Relaxed structures: P63/mmc Pt2B(0001) on Fm-3m Au(111)

1 cell of Pt2B(0001) on 1 of Au(111), with [1-210] along [10-1]; the film is strained by −0.5% and −0.5% in the plane and +0.8% along its normal. The learned potential PET-MAD placed the film on the substrate, for up to three pairs of terminations. DFT then relaxed up to 6 Å on each side of the interface, with the rest of the substrate held and the rest of the film rigid, and the same atoms of each slab alone.

The interface (5 Au, 3 B and 6 Pt atoms), relaxed in r2SCAN+rVV10:
14
Lattice="2.9074 0 0 -1.4537 2.5178 0 0 0 38.4" pbc="T T F"
Au 0.001 1.676 6.669
Au 1.454 2.514 9.097
Au 1.454 0.839 11.467
Au 0.017 1.669 13.816
Au -1.417 2.496 16.184
Pt 1.501 0.813 18.543
B 0.058 1.645 19.923
Pt 1.498 0.813 21.31
Pt 0.08 1.635 23.704
B 1.534 0.796 25.102
Pt 0.08 1.635 26.499
Pt 1.533 0.8 28.885
B 0.083 1.639 30.346
Pt 1.538 0.795 31.702

The strained slab of P63/mmc Pt2B(0001) alone (3 B and 6 Pt atoms), relaxed in r2SCAN+rVV10:
9
Lattice="2.9074 0 0 -1.4537 2.5178 0 0 0 26.88" pbc="T T F"
Pt 1.481 0.823 6.826
B 0.041 1.653 8.196
Pt 1.482 0.819 9.66
Pt 0.057 1.645 12.043
B 1.511 0.806 13.44
Pt 0.057 1.645 14.837
Pt 1.51 0.811 17.223
B 0.06 1.649 18.685
Pt 1.515 0.806 20.04
